Relaxed structures from a DFT study of B on Si's site next to O on N's site in Si3N4 (P63/m)

They can include metastable forms and reference structures, such as a clean host or a free molecule. Learned potentials proposed many of the starting structures, and made any amorphous part.

A periodic cell (BN95OSi71), relaxed in HSE06:
168
Lattice="0 -13.1593 0 11.3963 -6.5797 0 -3.7988 6.5797 11.6104" pbc="T T T"
N 8.615 -15.345 0.719
Si 5.393 -14.673 0.727
Si 10.015 -14.322 0.704
N 5.213 -12.945 0.732
N 1.376 -11.188 0.728
N 8.969 -11.191 0.72
Si -0.214 -10.495 0.725
Si 7.388 -10.473 0.732
N -0.003 -8.781 0.715
N 4.807 -8.762 0.733
Si 1.585 -8.103 0.724
Si 9.184 -8.097 0.731
N 1.407 -6.378 0.725
N 8.992 -6.377 0.725
N 5.17 -4.611 0.741
Si 3.587 -3.904 0.73
N 1.024 -2.173 0.726
N 3.802 -2.188 0.727
Si 2.422 -1.148 0.729
N 7.589 -8.755 0.785
Si 6.186 -7.732 0.823
N 10.373 -17.58 2.178
Si 7.805 -15.849 2.17
N 6.229 -15.126 2.175
N 2.394 -13.352 2.179
N 9.992 -13.379 2.16
Si 5.185 -11.993 2.183
Si 9.813 -11.657 2.166
Si 2.215 -11.627 2.182
N 6.585 -10.963 2.188
N 3.809 -10.946 2.2
Si 4.013 -9.229 2.188
N 2.417 -8.549 2.178
N 10.038 -8.545 2.172
Si 1.381 -5.429 2.177
Si 8.969 -5.443 2.183
Si 5.986 -5.072 2.204
N 0.002 -4.39 2.175
N 2.774 -4.397 2.179
N 7.586 -4.41 2.177
Si 0.221 -2.676 2.178
N 6.035 -6.814 2.315
N 8.613 -15.352 3.624
Si 5.394 -14.676 3.627
Si 10.009 -14.322 3.62
N 5.219 -12.949 3.627
N 8.98 -11.251 3.623
N 1.374 -11.186 3.633
Si -0.216 -10.495 3.628
Si 7.424 -10.509 3.626
O 7.764 -8.902 3.629
N -0.007 -8.78 3.624
N 4.819 -8.639 3.627
Si 1.58 -8.101 3.627
Si 9.211 -8.12 3.629
B 5.675 -7.445 3.628
N 1.408 -6.377 3.629
N 8.99 -6.408 3.627
N 5.162 -4.552 3.628
Si 3.573 -3.881 3.629
N 1.025 -2.171 3.632
N 3.795 -2.172 3.631
Si 2.418 -1.136 3.636
N 6.034 -6.814 4.941
Si 5.185 -11.993 5.072
Si 2.216 -11.628 5.084
N 6.585 -10.963 5.064
N 3.809 -10.947 5.057
Si 4.013 -9.229 5.066
N 2.418 -8.549 5.077
N -1.405 -6.799 5.078
Si 1.381 -5.428 5.081
Si 8.969 -5.443 5.072
Si -1.583 -5.077 5.08
Si 5.986 -5.072 5.051
N 0.002 -4.389 5.083
N 2.774 -4.396 5.08
N 7.586 -4.41 5.075
Si 0.222 -2.674 5.087
Si 7.804 -2.691 5.078
N -1.358 -1.965 5.085
N 6.229 -1.967 5.079
N 2.395 -0.193 5.094
N -1.023 2.158 5.078
Si 6.186 -7.732 6.433
N 8.614 -15.346 6.529
N 5.213 -12.945 6.522
N 1.376 -11.191 6.538
N 8.969 -11.188 6.525
Si -0.214 -10.497 6.531
Si 7.387 -10.472 6.519
N -0.003 -8.782 6.53
N 4.807 -8.764 6.521
N 7.588 -8.755 6.472
Si 1.585 -8.102 6.53
Si 9.184 -8.098 6.526
Si -1.382 -7.743 6.529
N 1.408 -6.376 6.533
N 8.991 -6.377 6.529
N 5.17 -4.611 6.515
Si 3.588 -3.902 6.529
N 1.024 -2.17 6.539
N 3.803 -2.187 6.538
Si 5.393 -1.513 6.528
Si 2.424 -1.146 6.549
N 6.184 -6.791 7.919
Si 5.18 -12.002 7.977
N 3.797 -10.968 7.978
N 6.58 -10.977 7.972
Si 4.006 -9.254 7.974
N 2.422 -8.55 7.981
N -1.411 -6.786 7.978
Si 1.379 -5.424 7.983
Si -1.592 -5.06 7.98
Si 6.003 -5.068 7.962
N -0.001 -4.384 7.985
N 2.779 -4.401 7.982
N 7.592 -4.388 7.981
Si 0.213 -2.668 7.988
Si 7.805 -2.675 7.983
N -1.377 -1.969 7.979
N 6.224 -1.964 7.983
N 2.394 -0.206 8.01
Si -2.426 1.152 7.981
Si 2.208 1.516 7.994
N -1.019 2.165 7.984
Si 7.384 -10.486 9.428
N -0.001 -8.774 9.432
N 4.815 -8.752 9.42
N 7.595 -8.772 9.412
Si 1.589 -8.097 9.433
Si -1.381 -7.733 9.433
Si 6.216 -7.73 9.39
N 1.41 -6.372 9.436
N -2.428 -4.612 9.432
N 5.169 -4.619 9.42
Si 3.588 -3.906 9.434
N 1.015 -2.168 9.445
Si -2.211 -1.519 9.43
Si 5.389 -1.516 9.435
N -2.396 0.204 9.433
N 5.207 0.208 9.43
N 1.371 1.961 9.447
Si -0.212 2.669 9.437
N -2.783 4.406 9.434
N 3.8 -2.191 9.455
Si 2.42 -1.149 9.476
Si 5.172 -12.005 10.884
N 3.795 -10.966 10.88
N 6.579 -10.991 10.881
Si 4.009 -9.252 10.875
N 2.427 -8.543 10.884
N -1.408 -6.783 10.884
N 6.186 -6.79 10.859
Si 1.382 -5.421 10.888
Si -1.592 -5.06 10.885
Si 6.004 -5.064 10.874
N -0.001 -4.387 10.89
N 2.782 -4.396 10.89
N 7.595 -4.387 10.885
Si 0.207 -2.673 10.891
Si 7.808 -2.672 10.888
N -1.378 -1.971 10.883
N 6.22 -1.969 10.889
N 2.388 -0.211 10.948
Si -2.422 1.153 10.885
Si 2.205 1.513 10.904
N -1.02 2.174 10.889

A periodic cell (BN95OSi71, charge -2), relaxed in HSE06:
168
Lattice="0 -13.1593 0 11.3963 -6.5797 0 -3.7988 6.5797 11.6104" pbc="T T T"
N 8.611 -15.366 0.744
Si 5.392 -14.692 0.729
N 5.195 -12.97 0.718
N 1.366 -11.205 0.721
N 8.975 -11.198 0.736
Si -0.217 -10.492 0.729
Si 7.388 -10.504 0.719
N -0.001 -8.778 0.747
N 4.82 -8.788 0.688
N 7.606 -8.801 0.663
Si 1.594 -8.103 0.73
Si 9.184 -8.115 0.715
Si 6.221 -7.765 0.714
N 1.415 -6.376 0.734
N 9.017 -6.387 0.72
N 1.018 -2.179 0.724
N 3.804 -2.213 0.728
Si 2.426 -1.169 0.725
Si 10.003 -14.327 0.768
N 5.178 -4.663 0.781
Si 3.61 -3.935 0.758
N 10.373 -17.569 2.178
Si 7.794 -15.884 2.192
N 6.227 -15.137 2.183
N 2.4 -13.376 2.175
N 9.967 -13.37 2.209
Si 5.172 -12.017 2.171
Si 2.213 -11.647 2.171
Si 9.798 -11.639 2.193
N 3.796 -10.977 2.155
N 6.578 -11.02 2.157
Si 4.042 -9.253 2.168
N 2.437 -8.551 2.172
N 10.014 -8.56 2.168
N 6.202 -6.904 2.169
Si 1.389 -5.421 2.188
Si 8.969 -5.448 2.185
N 0 -4.389 2.183
N 2.796 -4.415 2.207
N 7.575 -4.435 2.195
Si 0.201 -2.669 2.178
Si 5.995 -5.2 2.269
B 6.228 -7.864 3.415
N 4.914 -8.765 3.548
N 7.532 -8.756 3.502
N 8.61 -15.375 3.641
Si 5.395 -14.686 3.639
N 5.205 -12.956 3.632
N 1.382 -11.176 3.619
N 8.95 -11.173 3.628
Si -0.208 -10.48 3.625
Si 7.356 -10.44 3.602
N 0.001 -8.763 3.636
Si 1.603 -8.094 3.625
Si 9.115 -8.115 3.607
N 1.404 -6.368 3.637
N 9.053 -6.384 3.631
N 1.013 -2.162 3.626
N 3.813 -2.221 3.638
Si 2.435 -1.167 3.632
Si 9.994 -14.324 3.651
N 5.174 -4.756 3.736
Si 3.648 -3.964 3.675
O 6.239 -7.034 4.585
Si 4.108 -9.176 5.027
Si 5.188 -11.979 5.074
Si 2.238 -11.596 5.072
N 3.826 -10.915 5.069
N 6.576 -10.947 5.072
N 2.461 -8.53 5.06
N -1.438 -6.773 5.09
Si 1.372 -5.409 5.085
Si 8.999 -5.431 5.077
Si -1.622 -5.038 5.083
N 7.59 -4.456 5.088
N -0.018 -4.379 5.081
N 2.76 -4.382 5.107
Si 0.187 -2.659 5.067
Si 7.783 -2.748 5.086
N -1.406 -1.984 5.058
N 6.232 -1.966 5.086
N 2.395 -0.174 5.064
N -1.001 2.183 5.08
Si 6.048 -5.369 5.268
N 8.619 -15.362 6.524
N 5.216 -12.936 6.524
N 1.391 -11.162 6.531
N 8.939 -11.14 6.531
Si -0.202 -10.475 6.533
Si 7.355 -10.367 6.513
N 0.011 -8.757 6.525
N 7.571 -8.652 6.501
N 4.854 -8.61 6.492
Si 1.614 -8.089 6.513
Si 9.181 -8.082 6.518
Si -1.391 -7.738 6.528
Si 6.248 -7.415 6.458
N 1.401 -6.366 6.531
N 9.082 -6.359 6.538
N 0.994 -2.14 6.518
N 3.771 -2.142 6.532
Si 5.383 -1.513 6.526
Si 2.399 -1.111 6.523
N 5.14 -4.51 6.588
Si 3.576 -3.863 6.554
Si 4.065 -9.185 7.935
Si 5.188 -11.976 7.968
N 3.821 -10.918 7.957
N 6.575 -10.934 7.97
N 2.445 -8.531 7.972
N -1.429 -6.779 7.974
Si 1.37 -5.417 7.982
Si 5.993 -5.085 7.981
Si -1.616 -5.047 7.967
N -0.017 -4.384 7.97
N 2.748 -4.374 7.999
N 7.597 -4.389 7.996
Si 0.199 -2.667 7.968
Si 7.804 -2.683 7.977
N -1.387 -1.976 7.978
N 6.233 -1.946 7.977
N 2.38 -0.169 7.981
Si -2.416 1.163 7.984
Si 2.23 1.563 7.99
N -1.005 2.185 7.992
N 6.171 -6.779 8.138
Si 7.38 -10.477 9.433
N 0.005 -8.766 9.429
Si 1.602 -8.1 9.424
Si -1.38 -7.733 9.426
N 1.402 -6.378 9.427
N -2.44 -4.623 9.432
Si 3.593 -3.902 9.438
N 1.01 -2.168 9.415
N 3.796 -2.181 9.415
Si -2.213 -1.516 9.431
Si 5.39 -1.511 9.422
Si 2.414 -1.143 9.42
N -2.368 0.209 9.439
N 5.213 0.22 9.419
Si -0.202 2.676 9.447
N -2.776 4.4 9.43
N 4.819 -8.771 9.452
N 7.603 -8.774 9.469
Si 6.212 -7.743 9.497
N 5.175 -4.588 9.461
N 1.389 1.987 9.455
Si 5.177 -12.013 10.886
N 3.794 -10.982 10.896
N 6.576 -10.988 10.885
Si 4.008 -9.271 10.888
N 2.427 -8.554 10.885
N -1.409 -6.795 10.884
Si 1.375 -5.435 10.88
Si -1.597 -5.071 10.878
Si 6.006 -5.071 10.895
N -0.009 -4.399 10.863
N 2.777 -4.421 10.881
N 7.602 -4.393 10.893
Si 0.207 -2.682 10.866
Si 7.809 -2.678 10.88
N -1.376 -1.974 10.882
N 6.234 -1.96 10.871
N 2.386 -0.216 10.875
Si -2.411 1.152 10.892
Si 2.205 1.502 10.921
N -1.004 2.17 10.902
N 6.184 -6.795 10.95

A periodic cell (BN95OSi71), relaxed in DD-r2SCAN (24.8% exact exchange):
168
Lattice="0 -13.1054 0 11.3496 -6.5527 0 -3.7832 6.5527 11.5686" pbc="T T T"
N 8.578 -15.283 0.717
Si 5.37 -14.611 0.725
Si 9.972 -14.265 0.703
N 5.191 -12.89 0.73
N 1.372 -11.144 0.726
N 8.934 -11.147 0.718
Si -0.211 -10.453 0.723
Si 7.36 -10.432 0.73
N -0.003 -8.745 0.714
N 4.786 -8.728 0.731
Si 1.578 -8.067 0.722
Si 9.146 -8.062 0.729
N 1.401 -6.35 0.723
N 8.956 -6.349 0.723
N 5.151 -4.593 0.738
Si 3.575 -3.889 0.727
N 1.017 -2.166 0.724
N 3.786 -2.179 0.725
Si 2.41 -1.146 0.726
N 7.558 -8.721 0.783
Si 6.161 -7.703 0.82
N 10.332 -17.508 2.171
Si 7.77 -15.783 2.163
N 6.201 -15.063 2.168
N 2.384 -13.3 2.172
N 9.951 -13.327 2.153
Si 5.165 -11.943 2.175
Si 2.207 -11.583 2.174
Si 9.773 -11.612 2.159
N 3.793 -10.903 2.192
N 6.559 -10.918 2.18
Si 3.995 -9.192 2.18
N 2.406 -8.513 2.17
N 9.994 -8.509 2.166
Si 1.376 -5.405 2.17
Si 8.933 -5.419 2.175
Si 5.963 -5.053 2.196
N 0.001 -4.372 2.168
N 2.764 -4.379 2.172
N 7.555 -4.391 2.17
Si 0.217 -2.664 2.171
N 6.014 -6.788 2.304
N 8.576 -15.29 3.612
Si 5.37 -14.614 3.615
Si 9.967 -14.266 3.607
N 5.197 -12.894 3.615
N 8.944 -11.204 3.611
N 1.37 -11.142 3.62
Si -0.213 -10.453 3.616
Si 7.394 -10.466 3.613
O 7.733 -8.866 3.616
N -0.007 -8.745 3.611
N 4.799 -8.61 3.615
Si 1.573 -8.066 3.615
Si 9.171 -8.084 3.616
B 5.655 -7.418 3.615
N 8.951 -6.379 3.615
N 1.402 -6.349 3.616
N 5.143 -4.536 3.615
Si 3.561 -3.867 3.617
N 1.018 -2.164 3.62
N 3.779 -2.164 3.619
Si 2.406 -1.134 3.623
N 6.014 -6.788 4.927
N 3.793 -10.903 5.04
N 6.559 -10.918 5.047
Si 3.995 -9.192 5.049
Si 5.963 -5.053 5.034
Si 5.165 -11.943 5.054
Si 2.207 -11.584 5.066
N 2.407 -8.513 5.059
N -1.399 -6.773 5.06
Si 1.377 -5.404 5.063
Si 8.933 -5.419 5.055
Si -1.576 -5.058 5.062
N 0.002 -4.371 5.064
N 2.764 -4.378 5.062
N 7.555 -4.391 5.057
Si 0.218 -2.663 5.068
Si 7.769 -2.679 5.06
N -1.355 -1.956 5.067
N 6.201 -1.958 5.062
N 2.385 -0.196 5.076
N -1.017 2.15 5.06
N 7.558 -8.721 6.449
Si 6.16 -7.704 6.411
N 8.577 -15.285 6.506
N 5.191 -12.891 6.5
N 1.372 -11.147 6.515
N 8.935 -11.144 6.502
Si -0.21 -10.454 6.508
Si 7.359 -10.431 6.496
N -0.003 -8.746 6.506
N 4.786 -8.73 6.499
Si 1.578 -8.067 6.507
Si 9.146 -8.063 6.503
Si -1.378 -7.714 6.506
N 1.402 -6.348 6.509
N 8.954 -6.349 6.506
N 5.15 -4.593 6.492
Si 3.575 -3.887 6.506
N 1.018 -2.163 6.516
N 3.787 -2.179 6.515
Si 5.37 -1.505 6.506
Si 2.412 -1.144 6.525
Si 5.16 -11.951 7.949
N 3.781 -10.923 7.95
N 6.555 -10.931 7.944
Si 3.987 -9.216 7.945
N -1.405 -6.762 7.95
N 6.159 -6.767 7.892
Si 5.979 -5.05 7.934
N 2.41 -8.514 7.953
Si 1.375 -5.401 7.955
Si -1.585 -5.043 7.951
N -0.001 -4.367 7.957
N 2.77 -4.382 7.954
N 7.561 -4.371 7.953
Si 0.209 -2.657 7.96
Si 7.771 -2.664 7.955
N -1.374 -1.961 7.95
N 6.196 -1.955 7.955
N 2.384 -0.208 7.982
Si -2.414 1.149 7.953
Si 2.199 1.507 7.966
N -1.013 2.157 7.956
Si 7.357 -10.444 9.395
N -0.001 -8.739 9.399
N 4.793 -8.718 9.387
N 7.564 -8.736 9.379
Si 1.581 -8.062 9.399
Si -1.377 -7.704 9.399
Si 6.189 -7.701 9.357
N 1.404 -6.344 9.403
N -2.416 -4.594 9.399
N 5.15 -4.601 9.387
Si 3.576 -3.891 9.401
N 1.009 -2.161 9.411
N 3.784 -2.183 9.421
Si -2.203 -1.511 9.397
Si 5.366 -1.508 9.402
Si 2.408 -1.147 9.442
N -2.386 0.205 9.399
N 5.186 0.209 9.397
N 1.368 1.952 9.413
Si -0.208 2.657 9.403
N -2.774 4.386 9.401
Si 5.153 -11.955 10.845
N 3.779 -10.921 10.842
N 6.554 -10.945 10.843
Si 3.99 -9.214 10.836
N 2.415 -8.507 10.845
N -1.402 -6.758 10.845
N 6.161 -6.765 10.821
Si 1.378 -5.398 10.849
Si -1.584 -5.042 10.846
Si 5.981 -5.047 10.835
N 7.563 -4.37 10.846
Si 7.773 -2.661 10.849
N -1.374 -1.962 10.844
Si -2.41 1.15 10.847
N -1.014 2.166 10.85
N -0.001 -4.37 10.851
N 2.772 -4.377 10.851
Si 0.204 -2.662 10.852
N 6.193 -1.961 10.851
N 2.378 -0.213 10.908
Si 2.197 1.504 10.865

A periodic cell (BN95OSi71, charge -2), relaxed in DD-r2SCAN (24.8% exact exchange):
168
Lattice="0 -13.1054 0 11.3496 -6.5527 0 -3.7832 6.5527 11.5686" pbc="T T T"
N 8.574 -15.308 0.742
Si 5.369 -14.633 0.727
N 5.175 -12.918 0.716
N 1.363 -11.163 0.719
N 8.941 -11.157 0.734
Si -0.212 -10.453 0.727
Si 7.361 -10.465 0.717
N 4.799 -8.757 0.686
N 7.576 -8.768 0.662
N 0 -8.746 0.745
Si 1.587 -8.071 0.727
Si 9.147 -8.082 0.713
Si 6.195 -7.739 0.712
N 1.41 -6.351 0.732
N 8.981 -6.362 0.718
N 1.013 -2.175 0.722
N 3.789 -2.207 0.726
Si 2.415 -1.17 0.723
Si 9.961 -14.274 0.765
N 5.16 -4.647 0.778
Si 3.598 -3.922 0.755
N 6.553 -10.977 2.15
N 3.781 -10.935 2.148
N 10.333 -17.5 2.17
Si 7.76 -15.822 2.184
N 6.199 -15.078 2.175
N 2.391 -13.327 2.168
N 9.927 -13.322 2.201
Si 5.154 -11.969 2.164
Si 2.206 -11.605 2.164
Si 9.759 -11.598 2.185
Si 4.023 -9.217 2.161
N 2.425 -8.519 2.165
N 9.973 -8.527 2.16
N 6.179 -6.879 2.158
Si 1.385 -5.401 2.181
Si 8.935 -5.427 2.178
N 0.001 -4.375 2.175
N 2.787 -4.399 2.199
N 7.545 -4.42 2.188
Si 0.199 -2.662 2.17
Si 5.972 -5.182 2.261
B 6.204 -7.836 3.405
N 4.889 -8.732 3.537
N 7.506 -8.727 3.492
N 8.573 -15.317 3.629
Si 5.373 -14.627 3.626
Si 9.952 -14.271 3.638
N 5.184 -12.904 3.619
N 1.379 -11.135 3.606
N 8.916 -11.134 3.616
Si -0.204 -10.442 3.612
Si 7.33 -10.403 3.59
N 0.001 -8.731 3.623
Si 1.595 -8.062 3.612
Si 9.079 -8.082 3.594
N 9.015 -6.36 3.618
N 1.398 -6.344 3.624
N 1.008 -2.159 3.613
N 3.798 -2.215 3.625
Si 2.424 -1.168 3.619
N 5.154 -4.742 3.721
Si 3.635 -3.952 3.662
O 6.218 -7.007 4.569
Si 4.088 -9.14 5.01
N 2.448 -8.497 5.042
Si 0.184 -2.652 5.049
N -1.401 -1.978 5.041
N 2.386 -0.179 5.047
Si 5.169 -11.931 5.056
Si 2.23 -11.554 5.055
N 3.811 -10.874 5.052
N 6.551 -10.904 5.055
N -1.432 -6.752 5.072
Si 1.368 -5.389 5.067
Si 8.965 -5.411 5.059
Si -1.614 -5.024 5.065
N -0.018 -4.365 5.063
N 2.75 -4.366 5.089
N 7.56 -4.443 5.071
Si 7.748 -2.742 5.068
N 6.204 -1.962 5.068
N -0.994 2.172 5.062
Si 6.025 -5.355 5.25
Si 6.221 -7.39 6.436
N 8.582 -15.304 6.501
N 5.195 -12.884 6.501
N 1.388 -11.12 6.508
N 8.905 -11.099 6.507
Si -0.198 -10.436 6.51
Si 7.328 -10.328 6.49
N 0.011 -8.725 6.503
N 4.832 -8.578 6.469
N 7.541 -8.619 6.477
Si 1.607 -8.057 6.49
Si 9.144 -8.049 6.495
Si -1.387 -7.712 6.505
N 1.396 -6.341 6.508
N 9.048 -6.334 6.515
Si 3.565 -3.851 6.53
N 0.989 -2.136 6.495
N 3.756 -2.137 6.509
Si 5.36 -1.508 6.503
Si 2.388 -1.113 6.5
N 5.121 -4.496 6.566
Si 5.17 -11.928 7.94
N 3.806 -10.877 7.929
N 6.55 -10.891 7.942
Si 4.045 -9.15 7.908
N 2.433 -8.498 7.944
N -1.423 -6.757 7.946
Si -1.608 -5.033 7.939
N -0.017 -4.369 7.942
Si 0.196 -2.659 7.94
Si 7.77 -2.676 7.949
N -1.383 -1.971 7.95
N 6.206 -1.941 7.949
Si 1.367 -5.396 7.953
Si 5.97 -5.07 7.952
N 2.74 -4.358 7.971
N 7.567 -4.375 7.967
N 2.371 -0.174 7.953
Si -2.403 1.157 7.956
Si 2.223 1.55 7.961
N -0.998 2.175 7.964
N 6.145 -6.756 8.111
Si 7.353 -10.438 9.399
N 0.006 -8.734 9.396
N 4.798 -8.74 9.419
N 7.572 -8.742 9.435
Si 1.595 -8.068 9.39
Si -1.376 -7.707 9.392
N 1.397 -6.352 9.394
N -2.428 -4.609 9.399
N 5.156 -4.573 9.428
Si 3.581 -3.889 9.404
N 1.005 -2.164 9.382
N 3.781 -2.175 9.382
Si -2.204 -1.511 9.397
Si 5.367 -1.505 9.388
Si 2.403 -1.144 9.386
N -2.358 0.207 9.405
N 5.192 0.219 9.385
N 1.386 1.974 9.421
Si -0.197 2.662 9.413
N -2.766 4.377 9.396
Si 6.186 -7.717 9.463
Si 5.158 -11.965 10.847
N 6.551 -10.945 10.846
Si 3.989 -9.236 10.85
N 2.415 -8.522 10.846
N -1.402 -6.773 10.845
Si 1.372 -5.414 10.842
Si -1.589 -5.056 10.84
N -0.008 -4.384 10.824
N 2.768 -4.405 10.842
Si 0.204 -2.674 10.828
Si 7.775 -2.67 10.841
N -1.372 -1.969 10.843
N 6.207 -1.954 10.832
N 2.377 -0.221 10.836
N 3.779 -10.94 10.858
N 6.159 -6.774 10.911
Si 5.983 -5.057 10.855
N 7.572 -4.379 10.854
Si -2.398 1.146 10.853
Si 2.198 1.49 10.882
N -0.997 2.159 10.863

A periodic cell (BN95OSi71), relaxed in r2SCAN:
168
Lattice="0 -13.173 0 11.4081 -6.5865 0 -3.8027 6.5865 11.6245" pbc="T T T"
N 8.622 -15.361 0.72
Si 5.398 -14.686 0.729
Si 10.023 -14.339 0.706
N 5.219 -12.957 0.734
N 1.378 -11.201 0.73
N 8.98 -11.205 0.721
Si -0.212 -10.507 0.727
Si 7.398 -10.485 0.734
N -0.003 -8.791 0.717
N 4.81 -8.773 0.734
Si 1.586 -8.109 0.725
Si 9.193 -8.103 0.733
N 1.409 -6.383 0.727
N 9.002 -6.382 0.726
N 5.177 -4.617 0.742
Si 3.594 -3.909 0.731
N 1.023 -2.176 0.728
N 3.806 -2.191 0.729
Si 2.423 -1.152 0.73
N 7.597 -8.766 0.787
Si 6.191 -7.743 0.824
N 10.385 -17.599 2.181
Si 7.81 -15.864 2.174
N 6.234 -15.14 2.179
N 2.396 -13.369 2.182
N 10.002 -13.395 2.164
Si 5.192 -12.005 2.186
Si 9.824 -11.672 2.17
Si 2.218 -11.643 2.185
N 3.812 -10.959 2.203
N 6.593 -10.974 2.191
Si 4.015 -9.239 2.191
N 2.419 -8.557 2.181
N 10.047 -8.552 2.176
Si 1.384 -5.433 2.18
Si 8.979 -5.447 2.185
Si 5.994 -5.079 2.207
N 0.002 -4.395 2.179
N 2.779 -4.402 2.182
N 7.594 -4.413 2.18
Si 0.218 -2.678 2.181
N 6.044 -6.822 2.317
N 8.621 -15.369 3.629
Si 5.398 -14.689 3.632
Si 10.018 -14.339 3.625
N 5.224 -12.961 3.632
N 8.99 -11.263 3.628
N 1.376 -11.2 3.637
Si -0.214 -10.507 3.633
Si 7.432 -10.52 3.631
O 7.771 -8.91 3.634
N -0.007 -8.79 3.629
N 4.824 -8.653 3.632
Si 1.582 -8.108 3.632
Si 9.219 -8.126 3.634
B 5.682 -7.456 3.633
N 1.409 -6.382 3.634
N 8.996 -6.413 3.632
N 5.169 -4.559 3.633
Si 3.58 -3.887 3.634
N 1.024 -2.175 3.637
N 3.799 -2.175 3.636
Si 2.419 -1.14 3.641
N 6.043 -6.823 4.949
Si 5.192 -12.005 5.079
Si 2.218 -11.643 5.09
N 3.812 -10.959 5.065
N 6.592 -10.974 5.071
Si 4.015 -9.24 5.074
N 2.42 -8.557 5.084
N -1.407 -6.808 5.085
Si 1.384 -5.432 5.087
Si 8.979 -5.448 5.079
Si -1.584 -5.084 5.086
Si 5.994 -5.08 5.058
N 0.002 -4.394 5.089
N 2.779 -4.401 5.086
N 7.594 -4.414 5.081
Si 0.219 -2.677 5.093
Si 7.81 -2.692 5.085
N -1.361 -1.966 5.092
N 6.234 -1.968 5.086
N 2.397 -0.196 5.1
N -1.023 2.159 5.084
Si 6.191 -7.743 6.442
N 8.621 -15.363 6.537
N 5.219 -12.957 6.531
N 1.379 -11.205 6.546
N 8.98 -11.201 6.534
Si -0.212 -10.509 6.539
Si 7.397 -10.485 6.527
N -0.003 -8.791 6.538
N 4.811 -8.774 6.53
N 7.596 -8.765 6.48
Si 1.587 -8.109 6.539
Si 9.193 -8.104 6.534
Si -1.385 -7.754 6.538
N 1.41 -6.382 6.541
N 9 -6.383 6.537
N 5.177 -4.617 6.524
Si 3.594 -3.908 6.538
N 1.023 -2.174 6.548
N 3.806 -2.19 6.546
Si 5.398 -1.513 6.537
Si 2.424 -1.15 6.557
N 6.19 -6.801 7.93
Si 5.187 -12.013 7.988
N 3.801 -10.979 7.988
N 6.588 -10.988 7.982
Si 4.008 -9.263 7.984
N 2.423 -8.558 7.991
N -1.413 -6.796 7.988
Si 1.382 -5.429 7.993
Si -1.593 -5.069 7.99
Si 6.01 -5.076 7.972
N -0.001 -4.389 7.995
N 2.784 -4.405 7.992
N 7.6 -4.393 7.992
Si 0.21 -2.671 7.998
Si 7.811 -2.678 7.993
N -1.38 -1.97 7.989
N 6.229 -1.965 7.993
N 2.396 -0.209 8.02
Si -2.427 1.155 7.991
Si 2.211 1.515 8.004
N -1.018 2.168 7.994
Si 7.394 -10.498 9.44
N -0.001 -8.784 9.444
N 4.818 -8.762 9.432
N 7.603 -8.781 9.424
Si 1.59 -8.103 9.445
Si -1.384 -7.744 9.445
Si 6.22 -7.74 9.403
N 1.412 -6.377 9.448
N -2.429 -4.618 9.444
N 5.176 -4.625 9.432
Si 3.595 -3.911 9.446
Si -2.214 -1.519 9.442
Si 5.394 -1.516 9.448
N -2.398 0.206 9.445
N 5.213 0.209 9.442
Si -0.21 2.67 9.449
N -2.788 4.41 9.446
N 1.014 -2.171 9.456
N 3.804 -2.194 9.467
Si 2.42 -1.153 9.488
N 1.374 1.962 9.459
Si 5.18 -12.016 10.897
N 3.799 -10.978 10.894
N 6.588 -11.002 10.895
Si 4.01 -9.261 10.889
N 2.428 -8.551 10.897
N -1.41 -6.793 10.898
N 6.193 -6.799 10.873
Si 1.385 -5.426 10.902
Si -1.593 -5.068 10.899
Si 6.011 -5.073 10.888
N -0.001 -4.392 10.903
N 2.786 -4.4 10.904
N 7.602 -4.392 10.898
Si 0.205 -2.675 10.905
Si 7.813 -2.675 10.902
N -1.381 -1.972 10.897
N 6.225 -1.97 10.903
Si -2.423 1.155 10.899
Si 2.209 1.512 10.918
N -1.019 2.176 10.902
N 2.39 -0.214 10.961
